Relaxed structures from a DFT study of one Rh atom on free-standing graphene with a divacancy

They can include metastable forms and reference structures, such as a clean host or a free molecule. Learned potentials proposed many of the starting structures, and made any amorphous part.

A slab (C70Rh, net moment 3 μB), relaxed in r2SCAN+rVV10:
71
Lattice="14.7285 0 0 -7.3642 12.7552 0 0 0 14" pbc="T T F"
C 3.081 3.917 6.524
C 5.534 3.895 6.533
C 1.85 4.628 6.525
C 4.305 4.611 6.504
C 1.838 6.035 6.502
C 4.295 6.023 6.488
C 6.757 6.014 6.541
C 0.604 6.742 6.53
C 3.066 6.733 6.487
C 5.523 6.721 6.51
C 3.057 8.145 6.506
C 5.512 8.128 6.536
C 0.597 8.158 6.543
C 4.281 8.838 6.534
C 1.827 8.861 6.533
C 9.216 0.347 6.648
C 6.749 0.355 6.62
C 4.305 1.781 6.594
C 6.762 1.771 6.601
C 3.092 2.506 6.577
C 5.537 2.483 6.568
C 7.995 2.471 6.618
C 0.622 3.932 6.579
C 7.991 3.889 6.598
C -0.612 4.62 6.598
C 6.764 4.598 6.55
C 9.221 4.595 6.623
C 11.671 4.599 6.648
C -3.069 6.024 6.627
C -0.621 6.038 6.569
C 9.211 6.013 6.613
C -1.85 6.743 6.603
C 7.982 6.717 6.583
C 10.431 6.732 6.63
C 7.973 8.135 6.613
C -1.859 8.161 6.614
C 6.74 8.823 6.596
C -0.63 8.866 6.589
C 4.269 10.25 6.593
C -0.633 10.284 6.611
C 1.824 10.273 6.574
C -1.861 10.995 6.648
C 0.599 10.985 6.602
C 3.057 10.974 6.607
C -1.855 12.408 6.638
C 0.613 12.401 6.623
C 11.697 0.329 6.742
C 4.28 0.367 6.651
C 1.873 1.809 6.664
C 9.222 1.761 6.658
C 11.686 1.756 6.742
C 0.628 2.528 6.666
C 10.462 2.462 6.688
C 12.927 2.46 6.735
C -1.824 3.892 6.659
C 10.45 3.887 6.659
C -4.31 8.156 6.651
C -3.089 8.868 6.654
C 9.185 8.864 6.668
C 6.733 10.227 6.684
C -5.566 10.296 6.74
C -3.101 10.293 6.68
C 5.488 10.946 6.683
C -4.325 11 6.736
C -4.335 12.427 6.729
C 3.081 12.388 6.665
C 1.843 0.428 6.804
C -0.553 1.812 6.808
C 7.915 10.944 6.819
C 5.518 12.328 6.82
Rh 0.001 0.004 7.513
